Relaxed crystal structures

Y7Cu3Te12 (P1), relaxed in r2SCAN+rVV10:
{"group": "P1", "cell": {"a": 7.477, "b": 7.476, "c": 14.15, "alpha": 84.99, "beta": 79.92, "gamma": 59.98}, "sites": [["Y", "1a", 0, 0, 0], ["Y", "1a", 0.0856, 0.6687, 0.7438], ["Y", "1a", 0.1711, 0.3396, 0.4915], ["Y", "1a", 0.3275, 0.3332, 0.9998], ["Y", "1a", 0.498, 0.6656, 0.4915], ["Y", "1a", 0.6685, 0.6724, 0.9999], ["Y", "1a", 0.8414, 0.9957, 0.491], ["Cu", "1a", 0.5564, 0.3355, 0.3256], ["Cu", "1a", 0.6069, -0.0002, 0.175], ["Cu", "1a", 0.9429, 0.3344, 0.1748], ["Te", "1a", 0.0385, 0.3351, 0.8715], ["Te", "1a", 0.1268, 0.0032, 0.6211], ["Te", "1a", 0.2093, 0.671, 0.3616], ["Te", "1a", 0.2885, -0.0044, 0.1314], ["Te", "1a", 0.3765, 0.6658, 0.8727], ["Te", "1a", 0.4631, 0.3307, 0.6218], ["Te", "1a", 0.545, 0.9966, 0.3644], ["Te", "1a", 0.6162, 0.3409, 0.1301], ["Te", "1a", 0.7082, 0.0043, 0.8715], ["Te", "1a", 0.7909, 0.6677, 0.6212], ["Te", "1a", 0.8829, 0.3336, 0.3643], ["Te", "1a", 0.9607, 0.6682, 0.1326]]}

CsYTe2 (P63/mmc), relaxed in r2SCAN+rVV10:
{"group": "P6_3/mmc", "cell": {"a": 4.5, "c": 17.695}, "sites": [["Cs", "2d", "1/3", "2/3", 0.75], ["Y", "2a", 0, 0, 0], ["Te", "4f", "1/3", "2/3", 0.096]]}

CsLuTe2 (P63/mmc), relaxed in r2SCAN+rVV10:
{"group": "P6_3/mmc", "cell": {"a": 4.42, "c": 17.657}, "sites": [["Cs", "2d", "1/3", "2/3", 0.75], ["Lu", "2a", 0, 0, 0], ["Te", "4f", "1/3", "2/3", 0.0942]]}

RbCuTe (P4/nmm), relaxed in r2SCAN+rVV10:
{"group": "P4/nmm", "origin": 2, "cell": {"a": 4.642, "c": 7.95}, "sites": [["Rb", "2c", 0.25, 0.25, 0.6629], ["Cu", "2a", 0.75, 0.25, 0], ["Te", "2c", 0.25, 0.25, 0.1769]]}

CsNaLu2Te4 (P63/mmc), relaxed in r2SCAN+rVV10:
{"group": "P6_3/mmc", "cell": {"a": 4.369, "c": 32.495}, "sites": [["Cs", "2c", "1/3", "2/3", 0.25], ["Na", "2a", 0, 0, 0], ["Lu", "4f", "1/3", "2/3", 0.6131], ["Te", "4f", "1/3", "2/3", 0.061], ["Te", "4e", 0, 0, 0.165]]}

Cs2Lu4MgTe8 (Pmma), relaxed in r2SCAN+rVV10:
{"group": "Pmma", "cell": {"a": 31.561, "b": 4.334, "c": 7.48}, "sites": [["Mg", "2a", 0, 0, 0], ["Cs", "2e", 0.25, 0, 0.319], ["Cs", "2f", 0.25, 0.5, 0.8201], ["Lu", "4i", 0.1074, 0, 0.6497], ["Lu", "4j", 0.1091, 0.5, 0.1544], ["Te", "4i", 0.0546, 0, 0.3153], ["Te", "4j", 0.0528, 0.5, 0.8245], ["Te", "4i", 0.1624, 0, -0.0186], ["Te", "4j", 0.1618, 0.5, 0.4901]]}

CsLuZn2Te4 (P-3m1), relaxed in r2SCAN+rVV10:
{"group": "P-3m1", "cell": {"a": 4.352, "c": 16.017}, "sites": [["Lu", "1a", 0, 0, 0], ["Cs", "1b", 0, 0, 0.5], ["Zn", "2d", "1/3", "2/3", 0.267], ["Te", "2d", "1/3", "2/3", 0.1033], ["Te", "2d", "1/3", "2/3", 0.6762]]}

Cs2CaLu4Te8 (Pmma), relaxed in r2SCAN+rVV10:
{"group": "Pmma", "cell": {"a": 32.164, "b": 4.366, "c": 7.52}, "sites": [["Ca", "2a", 0, 0, 0], ["Cs", "2e", 0.25, 0, 0.3268], ["Cs", "2f", 0.25, 0.5, 0.8311], ["Lu", "4i", 0.1116, 0, 0.6573], ["Lu", "4j", 0.1113, 0.5, 0.1643], ["Te", "4i", 0.0589, 0, 0.3295], ["Te", "4j", 0.0581, 0.5, 0.8261], ["Te", "4i", 0.1638, 0, -0.0077], ["Te", "4j", 0.1642, 0.5, 0.4971]]}

CsScTe2 (P63/mmc), relaxed in r2SCAN+rVV10:
{"group": "P6_3/mmc", "cell": {"a": 4.313, "c": 17.553}, "sites": [["Cs", "2d", "1/3", "2/3", 0.75], ["Sc", "2a", 0, 0, 0], ["Te", "4f", "1/3", "2/3", 0.0912]]}

CsNaLu2Te4 (R-3m), relaxed in r2SCAN+rVV10:
{"group": "R-3m", "cell": {"a": 4.371, "c": 48.771}, "sites": [["Cs", "3a", 0, 0, 0], ["Na", "3b", 0, 0, 0.5], ["Lu", "6c", 0, 0, 0.242], ["Te", "6c", 0, 0, 0.126], ["Te", "6c", 0, 0, 0.3902]]}

CsNaLu2Te4 (Cmcm), relaxed in r2SCAN+rVV10:
{"group": "Cmcm", "cell": {"a": 4.512, "b": 14.95, "c": 16.12}, "sites": [["Cs", "4c", 0, 0.1183, 0.25], ["Na", "4c", 0, 0.8195, 0.25], ["Lu", "8f", 0, 0.3692, 0.0652], ["Te", "4c", 0, 0.4319, 0.25], ["Te", "8f", 0, 0.2653, 0.5942], ["Te", "4a", 0, 0, 0]]}
